Relaxed structures from a DFT study of a free-standing (112) film of 8 cation layers cut from tetragonal (P42/nmc) Hf0.5Zr0.5O2; indexed on a 3.6 × 3.6 × 5.2 Å cell, Hf and Zr in alternate planes, with 3 × (O replaced by NH) on each face per 37 Å² cell

They can include metastable forms, forms that only their symmetry keeps from distorting, and reference structures, such as a clean host or a free molecule. Many lattices were held, and may come from another functional. Learned potentials proposed many of the starting structures, and made any amorphous part.

A film (6 H, 8 Hf, 6 N, 26 O and 8 Zr atoms), relaxed in r2SCAN+rVV10:
54
Lattice="5.0625 0 0 0 7.2434 0 0 0 30.6" pbc="T T F"
H 2.239 2.223 6.983
H 0.87 2.286 7.867
N 1.888 2.255 7.942
H 4.866 5.723 7.9
N 4.089 5.721 8.556
O 1.684 5.815 8.97
Zr 2.806 0.37 9.14
O 4.099 2.256 9.146
Hf 2.891 4.012 9.133
O 1.373 3.736 10.457
Zr 0.315 5.841 10.456
N 1.452 0.62 10.65
O 3.986 0.152 10.792
Hf 0.059 2.17 10.922
O 3.892 4.278 10.912
O 3.706 2.121 12.397
O 1.144 5.638 12.352
Hf 2.529 0.416 12.51
Zr 2.58 4.091 12.647
O 1.211 2.421 12.731
O 3.585 5.975 12.969
O 1.303 0.277 14.161
O 3.847 3.874 14.274
Hf 0.026 5.891 14.358
Zr 0.057 2.274 14.452
O 3.876 0.648 14.573
O 1.338 4.28 14.551
O 1.343 2.123 16.032
O 3.871 5.734 16.052
Zr 2.59 0.496 16.153
Hf 2.559 4.125 16.242
O 1.317 6.142 16.327
O 3.835 2.496 16.443
O 1.06 4.042 17.635
O 3.751 0.351 17.869
Zr 0.054 5.924 17.957
Hf 0.006 2.357 18.09
O 1.185 0.652 18.205
O 3.684 4.377 18.251
Hf 2.6 0.604 19.68
O 1.371 5.739 19.69
O 1.466 2.623 19.81
N 3.994 2.153 19.951
Zr 2.857 4.177 20.146
O 3.917 6.281 20.143
O 1.58 0.518 21.457
Zr 0.285 2.404 21.461
Hf 0.373 6.005 21.469
O 4.228 4.204 21.63
N 1.57 4.297 22.046
H 3.413 0.489 22.734
N 4.431 0.52 22.658
H 2.347 4.295 22.702
H 4.783 0.553 23.617

A film (6 H, 8 Hf, 6 N, 26 O and 8 Zr atoms), relaxed in r2SCAN+rVV10:
54
Lattice="5.0625 0 0 0 7.2434 0 0 0 30.6" pbc="T T F"
H 2.252 2.155 6.986
H 0.888 2.178 7.88
N 1.908 2.165 7.948
H 4.902 5.805 7.895
N 4.066 5.779 8.476
Zr 2.898 0.34 9.097
O 4.157 2.187 9.053
Hf 2.931 3.998 9.108
O 1.694 5.845 9.081
O 1.445 3.689 10.452
Zr 0.255 5.735 10.514
O 1.578 0.746 10.672
O 4.079 0.188 10.751
Hf 0.025 2.236 10.896
N 3.978 4.176 10.859
O 1.344 5.748 12.253
O 3.754 2.077 12.433
Zr 2.643 4.075 12.522
Hf 2.575 0.368 12.574
O 1.238 2.421 12.715
O 3.747 5.983 12.887
O 1.284 0.261 14.157
O 3.802 3.886 14.264
Zr 0.027 2.303 14.384
Hf 0.007 5.884 14.42
O 1.289 4.297 14.525
O 3.822 0.652 14.555
O 1.291 2.139 15.995
O 3.826 5.74 16.053
Zr 2.541 0.529 16.152
Hf 2.504 4.123 16.212
O 1.276 6.156 16.335
O 3.774 2.498 16.441
O 1.021 4.048 17.623
O 3.705 0.355 17.866
Zr 0.007 5.934 17.964
Hf 5.012 2.377 18.08
O 1.142 0.678 18.189
O 3.651 4.38 18.251
Hf 2.549 0.619 19.672
O 1.321 5.754 19.681
O 1.413 2.637 19.809
N 3.942 2.163 19.945
Zr 2.807 4.186 20.138
O 3.866 6.293 20.138
O 1.528 0.529 21.449
Zr 0.233 2.415 21.456
Hf 0.32 6.018 21.465
O 4.175 4.214 21.624
N 1.516 4.311 22.041
H 3.362 0.498 22.73
N 4.38 0.529 22.655
H 2.295 4.31 22.695
H 4.731 0.563 23.614

A film (6 H, 8 Hf, 6 N, 26 O and 8 Zr atoms), relaxed in r2SCAN+rVV10:
54
Lattice="5.0625 0 0 0 7.2434 0 0 0 30.6" pbc="T T F"
H 2.247 2.232 6.983
H 0.867 2.29 7.847
N 1.884 2.261 7.937
H 0.766 5.789 8.038
N 1.589 5.827 8.635
O 4.014 5.729 8.847
Zr 2.784 0.374 9.124
O 4.101 2.275 9.118
Hf 2.863 4.027 9.14
Zr 0.314 5.858 10.438
O 1.402 3.764 10.463
N 1.473 0.601 10.626
O 4.024 0.209 10.794
Hf 0.017 2.177 10.921
O 3.938 4.208 10.94
O 1.168 5.66 12.332
O 3.699 2.109 12.43
Hf 2.533 0.398 12.499
Zr 2.589 4.087 12.644
O 1.201 2.422 12.707
O 3.609 5.975 12.943
O 1.33 0.274 14.16
O 3.871 3.887 14.265
Zr 0.062 2.273 14.441
Hf 0.032 5.891 14.354
O 1.36 4.287 14.534
O 3.911 0.627 14.587
O 1.364 2.131 16.011
Zr 2.595 0.497 16.145
O 3.884 5.725 16.053
Hf 2.562 4.122 16.239
O 1.329 6.137 16.325
O 3.849 2.497 16.432
O 1.064 4.038 17.631
O 3.749 0.35 17.868
Zr 0.055 5.923 17.948
Hf 0.001 2.359 18.091
O 1.184 0.656 18.193
O 3.688 4.371 18.25
Hf 2.593 0.603 19.675
O 1.365 5.74 19.685
O 1.459 2.622 19.809
N 3.987 2.151 19.949
Zr 2.851 4.177 20.142
O 3.908 6.28 20.143
O 1.572 0.518 21.452
Zr 0.278 2.402 21.459
Hf 0.365 6.005 21.466
O 4.219 4.202 21.628
N 1.561 4.296 22.043
H 3.405 0.487 22.732
N 4.424 0.518 22.657
H 2.338 4.294 22.698
H 4.774 0.55 23.617

A film (6 H, 8 Hf, 6 N, 26 O and 8 Zr atoms), relaxed in r2SCAN+rVV10:
54
Lattice="5.0625 0 0 0 7.2434 0 0 0 30.6" pbc="T T F"
H 2.837 5.715 6.988
H 4.225 5.733 7.839
H 0.239 2.131 7.881
N 3.209 5.729 7.94
N 0.992 2.138 8.565
O 3.408 2.217 8.955
Zr 2.203 0.396 9.112
O 1.016 5.836 9.142
Hf 2.273 3.965 9.155
O 3.745 0.141 10.414
Hf 4.768 2.217 10.453
N 3.644 4.218 10.659
O 1.106 3.727 10.809
O 1.228 0.699 10.912
Zr 5.024 5.773 10.91
O 3.946 1.984 12.332
O 1.389 5.764 12.38
Zr 2.561 4.031 12.525
Hf 2.495 0.462 12.652
O 3.876 6.073 12.741
O 1.534 2.327 13.017
O 3.83 3.926 14.157
O 1.225 0.219 14.27
Zr 5.06 2.264 14.377
O 3.734 0.642 14.546
Hf 5.015 5.869 14.452
O 1.253 4.304 14.583
O 1.223 2.133 16.076
O 3.76 5.72 16.051
Zr 2.494 0.525 16.211
Hf 2.472 4.105 16.206
O 3.772 2.546 16.343
O 1.246 6.107 16.444
O 3.935 0.453 17.654
O 1.288 3.954 17.878
Zr 5.01 6.017 18.028
Hf 4.948 2.326 18.057
O 3.846 4.292 18.18
O 1.259 0.694 18.333
N 3.627 2.197 19.748
Zr 2.497 4.161 19.711
O 3.486 6.258 19.815
O 0.926 5.665 19.941
Hf 2.246 0.673 20.122
O 1.096 2.674 20.169
O 0.809 0.529 21.537
Zr 4.64 2.396 21.504
O 3.434 4.253 21.547
Hf 4.665 6.076 21.484
N 3.477 0.589 22.111
H 2.674 0.573 22.736
N 0.613 4.384 22.656
H 1.631 4.398 22.744
H 0.253 4.36 23.612

A film (6 H, 8 Hf, 6 N, 26 O and 8 Zr atoms), relaxed in r2SCAN+rVV10:
54
Lattice="5.0625 0 0 0 7.2434 0 0 0 31.8" pbc="T T F"
H 3.652 3.932 7.017
H 2.611 5.19 7.04
N 2.963 4.412 7.584
H 0.262 1.932 8.229
N 0.979 1.966 8.946
Hf 2.225 3.688 9.374
O 3.43 2.092 9.483
O 1.334 5.644 9.521
Zr 2.197 0.286 9.613
O 4.016 7.082 10.348
Hf 4.869 1.921 10.881
O 3.569 4.244 11.012
O 1.038 3.581 11.193
Zr 0.107 5.668 11.265
N 1.278 0.442 11.396
O 3.617 1.87 12.465
Zr 2.582 3.834 12.816
O 1.29 5.501 13.022
O 3.835 6.142 13.001
Hf 2.363 0.383 13.215
O 1.406 2.316 13.603
O 3.956 3.848 14.298
Hf 4.901 5.77 14.743
O 1.194 0.095 14.935
O 3.718 0.743 14.966
Zr 0.053 2.313 15.107
O 1.068 4.293 15.516
O 3.6 5.725 16.28
Zr 2.585 0.463 16.691
O 1.187 2.033 16.829
O 3.725 2.677 16.863
Hf 2.371 4.249 17.052
O 1.427 6.169 17.498
O 3.939 0.457 18.194
Hf 4.896 2.39 18.581
O 1.305 3.876 18.794
O 3.823 4.516 18.774
Zr 0.053 6.184 18.981
O 1.09 0.902 19.328
N 3.81 2.329 20.397
Zr 2.64 4.348 20.528
O 3.57 6.434 20.604
O 1.04 5.776 20.785
Hf 2.337 0.851 20.914
O 1.483 2.932 21.44
Zr 4.729 2.485 22.181
O 0.901 0.677 22.316
O 3.868 4.37 22.272
Hf 4.755 6.328 22.423
N 3.511 0.808 22.849
H 2.792 0.844 23.564
N 0.428 5.601 24.214
H 0.077 4.822 24.756
H 1.115 6.082 24.783
